Relaxed structures from a DFT study of an O vacancy holding one H in amorphous In-Ga-Zn oxide (In:Ga:Zn = 1:3:2)

They can include metastable forms and reference structures, such as a clean host or a free molecule. Learned potentials proposed many of the starting structures, and made any amorphous part.

A periodic cell (Ga36HIn12O95Zn24, charge +1), relaxed in r2SCAN:
168
Lattice="12.8426 0 0 0 12.8426 0 0 0 12.8426" pbc="T T T"
O 8.261 11.715 0.031
O 4.032 8.54 0.155
O 7.127 1.353 0.297
Ga 6.026 2.829 0.319
Ga 10.078 11.975 0.264
Zn 10.199 7.809 0.368
O 6.362 9.816 0.386
In 8.934 2.577 0.462
In 2.534 3.395 0.461
Zn 0.136 6.046 0.543
In 3.626 6.498 0.532
O 0.806 12.187 0.55
O 7.35 4.078 0.633
Zn 12.144 2.932 0.778
O 10.484 3.854 0.909
O 1.673 7.155 0.914
O 9.783 9.511 1.212
In 4.421 10.448 1.215
O 2.125 1.515 1.268
O 4.499 2.968 1.298
O 0.743 4.254 1.294
In 7.387 6.105 1.325
Ga 7.127 12.619 1.281
O 11.313 6.579 1.359
Zn 1.088 8.818 1.559
Zn 7.831 9.524 1.669
O 5.314 12.473 1.788
O 10.793 11.992 1.934
Zn 4.007 1.093 1.959
Ga 10.508 5.164 2.227
Ga 1.044 11.44 2.212
O 4.119 5.639 2.297
O 8.968 1.523 2.435
O 7.034 7.839 2.353
O 2.527 10.277 2.352
O 12.715 9.987 2.508
Ga 10.912 10.165 2.482
O 7.749 11.479 2.629
O 11.915 1.972 2.688
Zn 1.024 1.663 2.84
O 8.8 5.488 2.775
Ga 10.602 0.731 2.901
Zn 5.155 4.024 2.962
Zn 0.617 4.893 3.154
O 5.077 9.765 3.203
O 6.341 2.444 3.32
Zn 6.003 11.427 3.633
O 1.189 12.675 3.559
O 3.48 1.733 3.805
O 11.528 4.775 3.773
Ga 3.288 6.149 3.841
O 1.48 6.483 3.805
Ga 8.091 2.2 3.924
Zn 5.904 7.971 3.855
O 1.093 3.206 4.064
O 10.117 10.015 4.122
O 6.3 5.277 4.208
Zn 8.912 11.589 4.328
In 3.351 9.796 4.407
Zn 11.989 2.99 4.535
Ga 8.134 5.191 4.515
O 10.256 0.169 4.588
O 3.749 4.492 4.591
O 4.449 12.286 4.564
Ga 2.646 0.142 4.66
O 4.007 7.613 4.71
In 5.422 1.3 4.851
O 8.919 3.541 4.862
O 11.834 7.567 4.985
Ga 0.819 7.628 5.12
O 1.428 9.35 5.143
Ga 2.633 3.066 5.159
O 7.221 11.44 5.272
Zn 11 5.856 5.38
O 7.52 1.352 5.521
O 6.971 8.333 5.495
Ga 10.87 9.042 5.461
O 9.123 6.33 5.593
Ga 5.356 4.635 5.753
O 2.481 11.505 5.87
O 2.251 1.353 6.008
O 4.694 10.024 6.147
O 4.881 2.835 6.2
Ga 6.529 9.964 6.153
Zn 11.119 0.279 6.321
O 11.969 2.283 6.43
Ga 0.813 10.798 6.389
Ga 8.321 7.658 6.562
O 11.972 9.953 6.609
O 7.002 4.621 6.705
O 1.566 6.946 6.674
Zn 3.558 7.312 6.664
Zn 8.066 2.978 6.758
O 1.823 3.714 6.778
O 9.618 8.926 6.835
Ga 4.145 11.674 6.789
O 11.971 5.115 6.917
O 5.327 0.246 6.959
O 12.835 12.458 7.001
O 4.51 5.649 7.081
In 7.561 12.706 7.148
Ga 0.991 2.037 7.15
O 9.603 12.366 7.302
Ga 11.264 3.579 7.638
Zn 10.114 10.617 7.743
Ga 5.244 1.908 7.81
Ga 0.566 5.896 7.806
O 7.168 10.597 7.764
O 9.465 3.586 7.959
Zn 3.223 4.383 8.028
O 7.058 1.825 8.247
O 7.472 7.494 8.212
O 1.176 10.233 8.211
O 3.822 8.332 8.317
Zn 12.48 9.003 8.331
In 6.473 5.649 8.373
O 3.76 11.402 8.558
Ga 2.849 9.826 8.83
O 0.874 1.556 8.899
O 4.079 2.832 8.858
O 12.486 7.201 8.869
O 1.673 5.066 9.045
In 0.098 12.252 9.103
In 7.013 9.27 9.316
O 11.428 10.444 9.303
O 11.584 3.574 9.469
O 4.869 5.598 9.705
Ga 9.433 4.074 9.76
Ga 4.274 7.318 9.788
O 11.401 0.714 9.913
O 7.63 5.006 10.053
O 5.199 0.721 10.245
Zn 7.031 1.616 10.248
Ga 12.547 2.207 10.186
O 10.121 5.731 10.248
O 8.33 0.089 10.251
Ga 11.668 6.672 10.442
O 8.748 9.947 10.442
O 5.8 8.09 10.548
O 6.193 10.82 10.541
Ga 4.174 2.206 10.576
O 2.882 10.035 10.642
In 4.34 11.711 10.615
O 2.7 7.203 10.68
Ga 9.837 1.008 10.752
Ga 1.796 5.611 10.769
Ga 10.548 9.804 10.781
O 1.262 12.432 10.846
O 8.976 2.675 10.916
Zn 8.537 6.409 11.048
Ga 7.774 11.418 11.132
Zn 5.936 5.038 11.251
O 5.659 3.101 11.356
O 0.109 5.837 11.449
O 11.002 8.159 11.374
O 2.764 2.024 11.655
Zn 2.295 8.541 11.902
H 10.848 11.058 11.941
O 0.108 2.18 12.006
Ga 1.718 11.079 12.038
O 2.964 4.953 12.063
Ga 1.411 0.846 12.367
Ga 5.83 8.293 12.398
O 10.185 0.909 12.594
O 0.867 9.565 12.552
O 3.47 11.677 12.568
O 5.718 6.379 12.717
O 8.385 7.231 12.671

A periodic cell (Ga36HIn12O95Zn24, charge +1), relaxed in HSE06:
168
Lattice="12.8426 0 0 0 12.8426 0 0 0 12.8426" pbc="T T T"
O 8.238 11.708 0.021
O 4.023 8.531 0.156
O 7.127 1.36 0.333
Ga 6.027 2.834 0.326
Ga 10.047 11.979 0.271
In 2.536 3.395 0.447
Zn 10.217 7.81 0.378
O 6.343 9.8 0.392
In 8.928 2.577 0.482
Zn 0.149 6.042 0.535
In 3.625 6.498 0.544
O 0.839 12.19 0.547
O 7.348 4.08 0.644
Zn 12.148 2.937 0.782
O 10.48 3.841 0.922
O 1.679 7.159 0.909
O 9.789 9.515 1.215
In 4.414 10.439 1.215
O 2.124 1.531 1.256
O 4.495 2.977 1.293
O 0.754 4.251 1.291
In 7.397 6.11 1.315
Ga 7.094 12.601 1.265
O 11.322 6.562 1.359
Zn 1.099 8.833 1.537
Zn 7.828 9.51 1.661
O 5.293 12.462 1.777
O 10.772 12.001 1.931
Zn 4.004 1.107 1.964
Ga 10.507 5.16 2.228
Ga 1.06 11.44 2.206
O 4.123 5.657 2.305
O 7.038 7.825 2.356
O 2.532 10.27 2.351
O 8.984 1.556 2.457
O 12.717 10.004 2.488
Ga 10.918 10.179 2.474
O 7.732 11.487 2.619
O 11.925 1.961 2.697
Zn 1.037 1.664 2.841
O 8.799 5.49 2.77
Ga 10.6 0.737 2.905
Zn 5.141 4.025 2.976
Zn 0.612 4.892 3.156
O 5.062 9.765 3.203
O 6.327 2.439 3.328
O 1.216 12.674 3.545
Zn 5.992 11.424 3.632
O 3.475 1.737 3.811
O 11.521 4.774 3.777
Ga 3.289 6.146 3.849
O 1.485 6.478 3.812
Ga 8.075 2.206 3.929
Zn 5.905 7.978 3.855
O 1.096 3.209 4.065
O 10.133 10.015 4.113
O 6.298 5.267 4.233
Zn 8.91 11.582 4.31
In 3.35 9.782 4.41
Zn 12.001 2.989 4.532
Ga 8.133 5.197 4.504
O 10.26 0.158 4.582
O 3.748 4.49 4.594
O 4.455 12.309 4.568
Ga 2.651 0.141 4.663
O 3.999 7.611 4.714
In 5.414 1.311 4.857
O 8.889 3.546 4.868
O 11.839 7.571 4.991
Ga 0.822 7.628 5.118
O 1.435 9.347 5.143
Ga 2.629 3.063 5.159
O 7.223 11.434 5.267
Zn 10.998 5.864 5.388
O 7.506 1.35 5.518
O 6.975 8.346 5.493
Ga 10.877 9.047 5.456
O 9.11 6.327 5.596
Ga 5.354 4.634 5.769
O 2.483 11.504 5.867
O 2.235 1.349 5.999
O 4.694 10.038 6.131
O 4.876 2.833 6.2
Ga 6.524 9.969 6.151
Zn 11.111 0.275 6.323
O 11.972 2.286 6.436
Ga 0.819 10.796 6.398
Ga 8.321 7.668 6.555
O 11.978 9.948 6.604
O 6.979 4.608 6.743
O 1.555 6.943 6.673
Zn 3.546 7.295 6.671
Zn 8.065 2.986 6.765
O 1.829 3.697 6.78
O 9.621 8.93 6.819
Ga 4.144 11.677 6.786
O 11.971 5.114 6.926
O 5.324 0.246 6.96
O 12.824 12.441 7.017
Ga 0.989 2.035 7.148
O 4.499 5.64 7.088
In 7.556 12.7 7.121
O 9.587 12.359 7.295
Ga 11.267 3.579 7.642
Zn 10.124 10.618 7.743
Ga 5.249 1.909 7.801
Ga 0.56 5.905 7.812
O 7.151 10.598 7.76
O 9.472 3.58 7.966
Zn 3.219 4.365 8.033
O 7.054 1.8 8.241
O 7.467 7.506 8.201
O 1.186 10.229 8.207
O 3.82 8.335 8.313
Zn 12.486 9.011 8.333
In 6.488 5.66 8.384
O 3.772 11.398 8.555
Ga 2.855 9.83 8.822
O 0.86 1.551 8.893
O 4.093 2.815 8.866
O 12.482 7.206 8.869
O 1.672 5.074 9.044
In 0.09 12.262 9.108
In 7.015 9.274 9.308
O 11.428 10.445 9.307
O 11.585 3.559 9.466
O 4.891 5.617 9.7
Ga 9.44 4.07 9.762
Ga 4.278 7.327 9.781
O 11.4 0.709 9.93
O 7.64 5.018 10.057
Zn 7.029 1.589 10.232
Ga 12.545 2.2 10.186
O 10.138 5.723 10.241
O 8.344 0.091 10.267
O 5.199 0.709 10.291
Ga 11.671 6.677 10.44
O 8.751 9.948 10.423
O 5.796 8.109 10.54
O 6.205 10.817 10.532
Ga 4.181 2.198 10.585
O 2.888 10.041 10.628
In 4.355 11.693 10.609
O 2.706 7.205 10.665
Ga 9.84 1.02 10.766
Ga 1.801 5.621 10.766
Ga 10.546 9.805 10.779
O 1.251 12.431 10.844
O 8.984 2.681 10.92
Zn 8.566 6.405 11.051
Ga 7.784 11.414 11.117
Zn 5.939 5.037 11.247
O 5.648 3.105 11.372
O 0.117 5.851 11.439
O 10.996 8.162 11.366
O 2.755 2.034 11.645
Zn 2.307 8.546 11.888
H 10.834 11.062 11.946
O 0.1 2.173 12.003
Ga 1.731 11.085 12.028
O 2.953 4.967 12.076
Ga 1.407 0.852 12.361
Ga 5.807 8.292 12.388
O 0.881 9.574 12.536
O 10.161 0.907 12.605
O 3.487 11.65 12.551
O 5.719 6.388 12.716
O 8.414 7.206 12.682

A periodic cell (Ga36HIn12O95Zn24, net moment 1 μB), relaxed in r2SCAN:
168
Lattice="12.8426 0 0 0 12.8426 0 0 0 12.8426" pbc="T T T"
In 2.188 3.119 0.141
Zn 10.173 7.855 0.211
O 8.387 11.852 0.156
O 7.051 1.379 0.314
O 4.007 8.639 0.348
Ga 10.215 12.155 0.346
Ga 5.913 2.858 0.351
O 6.381 9.906 0.41
In 8.823 2.608 0.484
Zn 0.094 5.85 0.457
In 3.47 6.51 0.487
Zn 11.998 2.846 0.611
O 0.685 12.01 0.565
O 7.256 4.08 0.723
O 10.395 3.858 0.858
O 2.177 1.274 1.232
O 11.299 6.591 1.21
O 1.544 6.946 1.153
O 4.363 2.989 1.287
O 0.639 4.095 1.293
In 7.315 6.119 1.315
O 9.753 9.385 1.325
In 4.458 10.556 1.31
Zn 0.678 8.551 1.378
Ga 7.21 12.704 1.415
Zn 7.82 9.546 1.722
Zn 4.04 1.163 2.017
O 5.383 12.537 1.964
Ga 10.492 5.204 2.127
O 10.764 12.014 2.08
O 4.181 5.788 2.299
O 6.952 7.858 2.328
Ga 1.037 11.342 2.264
O 8.855 1.428 2.436
O 12.683 9.891 2.424
Ga 10.872 10.16 2.51
O 2.648 10.494 2.483
Zn 0.952 1.628 2.726
O 11.839 1.97 2.691
O 8.791 5.529 2.725
O 7.755 11.451 2.716
Zn 5.056 4.064 2.891
Ga 10.549 0.749 3.018
Zn 0.605 4.856 3.072
O 6.258 2.472 3.32
O 5.108 9.792 3.307
O 1.073 12.667 3.565
O 11.494 4.768 3.654
Zn 5.994 11.462 3.733
O 3.416 1.707 3.842
Ga 3.283 6.156 3.83
Ga 8.003 2.188 3.91
O 1.467 6.328 3.937
Zn 5.846 7.963 3.857
O 1.058 3.161 4.029
O 6.293 5.254 4.216
O 10.226 10.121 4.215
Ga 8.127 5.18 4.43
Zn 8.902 11.572 4.379
Zn 11.98 3.017 4.531
In 3.343 9.794 4.455
O 3.74 4.464 4.571
Ga 2.523 0.149 4.681
O 10.145 0.241 4.705
O 4.389 12.31 4.721
O 8.863 3.518 4.84
O 3.948 7.609 4.762
O 11.803 7.577 4.808
In 5.344 1.339 4.866
Ga 2.562 3.098 5.136
Ga 0.777 7.577 5.099
O 1.433 9.289 5.14
Zn 10.964 5.882 5.225
O 7.205 11.387 5.354
O 7.451 1.346 5.493
O 6.869 8.277 5.535
Ga 10.923 9.028 5.494
O 9.083 6.273 5.561
Ga 5.376 4.611 5.746
O 2.394 11.512 5.9
O 2.203 1.42 6.029
Ga 6.491 9.911 6.237
O 4.893 2.841 6.253
O 4.665 10.062 6.268
Zn 11.11 0.183 6.39
O 11.975 2.169 6.418
Ga 8.255 7.573 6.531
Ga 0.806 10.682 6.498
O 11.944 4.955 6.588
Zn 8.068 3.018 6.737
Zn 3.407 7.236 6.701
O 9.548 8.844 6.698
O 12.092 9.654 6.735
Ga 4.109 11.773 6.747
O 1.754 3.82 6.848
O 6.974 4.627 6.809
O 1.365 6.965 6.775
O 5.385 0.256 7.031
O 4.493 5.639 7.032
O 12.766 12.287 7.106
In 7.564 12.731 7.103
Ga 0.969 2.099 7.2
O 9.572 12.262 7.351
Ga 11.252 3.545 7.54
Ga 0.568 5.422 7.744
Zn 9.542 10.43 7.766
O 7.346 10.479 7.803
Ga 5.327 1.922 7.857
O 9.515 3.424 8.044
Zn 0.18 8.373 7.966
Zn 3.34 4.419 8.125
O 7.161 1.822 8.237
O 7.494 7.498 8.236
O 1.293 9.954 8.219
O 3.837 8.242 8.296
In 6.306 5.781 8.369
O 3.687 11.554 8.544
O 12.357 6.796 8.711
Ga 3.025 9.853 8.73
O 1.083 1.469 8.906
O 4.153 2.848 8.891
O 12.387 3.808 8.959
O 1.933 5.324 9.041
In 0.122 12.357 9.178
In 7.088 9.246 9.458
Ga 9.028 4.029 9.718
O 4.75 5.779 9.729
O 11.505 1.087 9.851
O 7.488 5.07 10.035
Ga 4.215 7.558 9.975
Ga 12.837 2.427 10.113
Ga 10.588 9.521 10.126
O 5.357 0.737 10.181
Zn 7.195 1.396 10.213
O 10.103 5.387 10.343
Ga 11.621 6.429 10.333
O 11.918 10.801 10.31
O 8.6 12.838 10.335
O 3.567 9.748 10.481
O 6.374 10.938 10.533
Ga 4.278 2.169 10.59
O 8.812 9.856 10.611
In 4.466 11.704 10.589
O 5.883 8.095 10.674
Ga 9.985 1.103 10.8
Ga 1.861 5.712 10.794
O 8.832 2.613 10.904
O 1.293 12.127 10.919
Zn 8.601 6.371 11.051
O 2.812 7.268 11.142
O 10.853 7.967 11.103
Zn 5.732 5.128 11.266
Ga 7.95 11.384 11.28
O 5.558 3.213 11.424
O 0.129 5.786 11.384
O 2.879 1.657 11.58
O 0.286 2.591 11.894
Zn 2.511 9.096 11.927
Ga 0.169 10.966 11.881
O 2.882 4.824 12.079
O 0.717 9.327 12.416
H 11.079 11.171 12.355
Ga 2.14 0.103 12.473
Ga 5.791 8.333 12.532
O 3.65 11.817 12.552
O 10.327 1.104 12.661
O 8.348 7.196 12.657
O 5.616 6.42 12.762

A periodic cell (Ga36HIn12O95Zn24, net moment 1 μB), relaxed in HSE06:
168
Lattice="12.8426 0 0 0 12.8426 0 0 0 12.8426" pbc="T T T"
In 2.178 3.123 0.124
O 8.346 11.826 0.116
Zn 10.185 7.846 0.235
O 3.987 8.625 0.337
Ga 10.166 12.153 0.35
O 7.056 1.379 0.37
Ga 5.924 2.859 0.36
O 6.344 9.884 0.434
In 8.823 2.601 0.543
Zn 0.107 5.868 0.465
In 3.47 6.503 0.498
Zn 12.011 2.875 0.624
O 0.698 12.014 0.565
O 7.263 4.081 0.725
O 10.394 3.856 0.866
O 1.556 6.969 1.144
O 2.175 1.29 1.213
O 11.301 6.576 1.229
O 4.375 2.989 1.289
O 0.653 4.107 1.296
In 7.328 6.12 1.308
O 9.754 9.393 1.324
In 4.422 10.533 1.304
Ga 7.127 12.631 1.347
Zn 0.718 8.589 1.382
Zn 7.814 9.52 1.714
O 5.331 12.504 1.932
Zn 4.027 1.175 2.013
Ga 10.49 5.196 2.137
O 10.725 12.022 2.076
O 4.171 5.791 2.305
O 6.971 7.835 2.345
Ga 1.042 11.348 2.262
O 12.678 9.912 2.422
O 8.919 1.514 2.478
Ga 10.871 10.172 2.505
O 2.628 10.452 2.474
Zn 0.979 1.634 2.734
O 11.87 1.96 2.703
O 8.786 5.512 2.727
O 7.728 11.472 2.691
Zn 5.042 4.063 2.899
Ga 10.563 0.76 3.024
Zn 0.598 4.856 3.084
O 6.254 2.474 3.326
O 5.087 9.784 3.302
O 1.108 12.668 3.553
O 11.487 4.763 3.666
Zn 5.978 11.451 3.723
O 3.413 1.71 3.845
Ga 3.28 6.154 3.835
Ga 7.996 2.205 3.917
O 1.47 6.339 3.93
Zn 5.848 7.961 3.859
O 1.068 3.17 4.037
O 6.287 5.253 4.236
O 10.22 10.108 4.203
Zn 8.9 11.574 4.348
Ga 8.12 5.189 4.433
Zn 11.996 3.012 4.533
In 3.341 9.774 4.452
O 3.735 4.467 4.58
Ga 2.534 0.153 4.69
O 10.17 0.216 4.698
O 4.397 12.33 4.721
O 3.947 7.601 4.765
O 11.808 7.579 4.825
In 5.34 1.35 4.856
O 8.832 3.531 4.867
Ga 2.562 3.1 5.144
Ga 0.782 7.578 5.101
O 1.452 9.283 5.149
Zn 10.963 5.887 5.237
O 7.208 11.38 5.338
O 7.436 1.338 5.476
O 6.877 8.289 5.532
Ga 10.927 9.037 5.49
O 9.073 6.278 5.564
Ga 5.371 4.613 5.757
O 2.398 11.519 5.903
O 2.193 1.423 6.026
O 4.887 2.837 6.243
Ga 6.488 9.916 6.225
O 4.667 10.07 6.245
Zn 11.104 0.17 6.399
O 11.979 2.174 6.428
Ga 8.259 7.589 6.525
Ga 0.82 10.685 6.518
O 11.944 4.96 6.603
Zn 8.075 3.032 6.748
Zn 3.41 7.224 6.708
O 9.556 8.851 6.694
O 12.112 9.651 6.714
Ga 4.114 11.77 6.744
O 6.954 4.617 6.832
O 1.367 6.953 6.772
O 1.757 3.811 6.854
O 5.385 0.252 7.032
O 4.49 5.627 7.046
O 12.756 12.271 7.14
In 7.555 12.737 7.064
Ga 0.966 2.102 7.202
O 9.544 12.271 7.345
Ga 11.257 3.55 7.546
Ga 5.332 1.924 7.833
Ga 0.569 5.423 7.755
Zn 9.503 10.439 7.765
O 7.329 10.471 7.795
Zn 0.185 8.366 7.945
O 9.523 3.434 8.053
Zn 3.34 4.396 8.133
O 7.156 1.812 8.215
O 7.483 7.501 8.221
O 1.316 9.93 8.209
O 3.86 8.244 8.294
In 6.317 5.782 8.373
O 3.714 11.539 8.541
O 12.373 6.798 8.723
Ga 3.04 9.848 8.728
O 1.063 1.475 8.906
O 4.173 2.825 8.896
O 12.387 3.81 8.962
O 1.932 5.302 9.05
In 0.095 12.383 9.2
In 7.075 9.237 9.44
Ga 9.036 4.035 9.724
O 4.774 5.776 9.728
O 11.502 1.099 9.882
O 7.505 5.087 10.035
Ga 4.223 7.543 9.962
Ga 12.834 2.438 10.117
Ga 10.613 9.513 10.135
O 5.375 0.718 10.229
Zn 7.208 1.396 10.181
O 8.613 0.003 10.322
O 10.122 5.382 10.342
Ga 11.631 6.43 10.336
O 11.92 10.811 10.33
O 3.566 9.753 10.476
O 8.821 9.861 10.537
O 6.379 10.914 10.529
Ga 4.298 2.154 10.597
In 4.481 11.688 10.587
O 5.878 8.101 10.668
Ga 9.975 1.12 10.816
Ga 1.862 5.713 10.795
O 8.822 2.616 10.891
O 1.28 12.151 10.918
Zn 8.633 6.374 11.052
O 2.819 7.261 11.116
O 10.851 7.96 11.106
Ga 7.968 11.381 11.223
Zn 5.752 5.126 11.268
O 5.554 3.214 11.441
O 0.138 5.804 11.389
O 2.883 1.668 11.575
O 0.285 2.616 11.892
Zn 2.501 9.072 11.898
Ga 0.182 10.982 11.884
O 2.869 4.837 12.096
H 11.036 11.194 12.333
O 0.721 9.347 12.415
Ga 2.15 0.109 12.461
Ga 5.76 8.332 12.52
O 3.643 11.806 12.533
O 10.279 1.099 12.672
O 8.372 7.174 12.668
O 5.619 6.427 12.767

A periodic cell (Ga36HIn12O95Zn24, charge -1), relaxed in r2SCAN:
168
Lattice="12.8426 0 0 0 12.8426 0 0 0 12.8426" pbc="T T T"
In 2.184 3.163 0.126
O 8.58 11.852 0.178
Ga 10.486 12.094 0.181
O 7.076 1.366 0.267
Ga 5.94 2.855 0.339
O 3.971 8.711 0.342
In 8.844 2.607 0.403
Zn 0.066 5.854 0.376
O 6.402 9.94 0.411
In 3.461 6.558 0.461
Zn 10.128 7.821 0.539
Zn 11.995 2.85 0.628
O 7.282 4.08 0.696
O 0.787 12.116 0.763
O 10.386 3.832 0.94
O 1.503 7.035 0.974
O 2.232 1.365 1.257
O 4.414 3.018 1.306
O 0.628 4.147 1.278
In 7.342 6.12 1.287
O 11.361 6.568 1.328
Zn 0.589 8.584 1.334
In 4.478 10.615 1.323
Ga 7.372 12.754 1.443
O 9.688 9.343 1.587
Zn 7.763 9.589 1.818
Zn 4.103 1.203 2.049
O 10.818 12.043 2.023
O 5.468 12.582 1.964
Ga 10.494 5.177 2.191
O 4.142 5.799 2.272
O 6.926 7.851 2.291
O 8.812 1.397 2.403
Ga 1.067 11.348 2.409
O 12.681 9.916 2.47
O 2.69 10.529 2.55
Ga 10.867 10.248 2.592
Zn 0.985 1.644 2.736
O 11.865 1.985 2.684
O 7.811 11.475 2.748
O 8.801 5.579 2.76
Ga 10.549 0.766 2.945
Zn 5.071 4.097 2.899
Zn 0.607 4.907 3.06
O 5.16 9.832 3.291
O 6.273 2.493 3.367
O 11.512 4.779 3.715
Zn 6.023 11.517 3.712
O 1.087 12.714 3.655
Ga 3.273 6.196 3.818
O 1.461 6.468 3.784
Zn 5.867 7.979 3.843
O 3.454 1.741 3.876
Ga 8.026 2.191 3.92
O 1.089 3.21 4.022
O 6.311 5.288 4.226
O 10.286 10.245 4.316
Zn 12.012 3.021 4.532
Ga 8.147 5.219 4.47
In 3.385 9.827 4.467
Zn 8.923 11.648 4.469
O 3.753 4.521 4.585
Ga 2.558 0.186 4.736
O 10.171 0.347 4.665
O 3.999 7.645 4.719
O 4.388 12.311 4.715
O 8.889 3.542 4.816
In 5.381 1.33 4.908
O 11.824 7.622 4.883
Ga 2.594 3.136 5.136
Ga 0.814 7.629 5.094
O 1.438 9.357 5.179
Zn 10.987 5.915 5.272
O 7.196 11.432 5.351
O 7.505 1.342 5.523
O 6.949 8.361 5.478
Ga 10.897 9.052 5.539
O 9.102 6.341 5.595
Ga 5.414 4.626 5.753
O 2.399 11.569 5.973
O 2.234 1.473 6.059
Ga 6.473 9.948 6.219
O 4.635 10.056 6.247
O 4.925 2.866 6.265
Zn 11.126 0.287 6.365
O 12.022 2.227 6.444
Ga 0.819 10.701 6.528
O 11.997 5.007 6.627
O 1.606 6.852 6.56
Ga 8.305 7.694 6.552
Zn 8.105 2.969 6.726
Zn 3.529 7.298 6.679
O 7.029 4.595 6.805
O 9.58 8.962 6.824
O 12.035 9.783 6.763
Ga 4.12 11.768 6.792
O 1.799 3.868 6.852
O 5.369 0.279 7.015
O 4.585 5.684 7.045
O 12.758 12.333 7.122
Ga 1.017 2.168 7.229
In 7.597 12.65 7.168
O 9.637 12.232 7.279
Ga 11.299 3.601 7.572
Ga 0.74 5.569 7.605
O 7.075 10.6 7.83
Ga 5.359 1.929 7.866
Zn 10.299 10.561 7.885
O 9.544 3.402 8.022
Zn 3.434 4.482 8.17
O 7.411 7.582 8.176
O 7.188 1.758 8.256
O 3.773 8.297 8.326
O 1.21 10.116 8.331
In 6.401 5.786 8.364
Zn 12.55 8.743 8.458
O 12.543 6.848 8.628
O 3.68 11.573 8.579
Ga 2.954 9.891 8.799
O 1.087 1.525 8.934
O 4.177 2.856 8.893
O 1.978 5.342 9.03
O 12.346 3.873 9.061
In 0.218 12.367 9.161
In 7.079 9.307 9.423
O 11.403 10.092 9.455
Ga 9 3.888 9.73
O 4.817 5.79 9.72
O 11.504 1.046 9.823
O 7.583 5.093 10.025
Ga 11.601 6.01 9.997
Ga 4.215 7.542 9.952
Ga 12.789 2.429 10.145
O 10.272 7.382 10.057
O 5.342 0.753 10.208
Zn 7.206 1.222 10.217
O 8.652 12.702 10.315
O 3.467 9.857 10.546
Ga 4.272 2.196 10.603
O 10.275 4.853 10.59
O 6.396 10.978 10.604
In 4.493 11.715 10.625
O 5.823 8.191 10.652
Ga 10.45 9.081 10.687
O 8.736 9.752 10.664
Ga 9.987 1.023 10.793
Ga 1.818 5.794 10.765
O 8.727 2.461 10.883
Zn 8.914 6.323 10.991
O 2.803 7.333 11.121
O 0.957 12.136 11.058
Zn 5.842 5.175 11.262
O 0.073 5.916 11.3
Ga 7.991 11.305 11.378
O 5.501 3.279 11.451
O 2.843 1.653 11.556
O 0.28 2.605 11.914
Zn 2.388 9.16 11.945
O 2.824 4.881 12.06
H 10.991 8.877 12.179
Ga 12.684 11.179 12.259
O 0.599 9.508 12.429
Ga 2.126 0.134 12.528
Ga 5.734 8.405 12.505
O 10.385 1.135 12.638
O 3.639 11.876 12.575
O 5.633 6.486 12.74
O 8.53 7.025 12.678
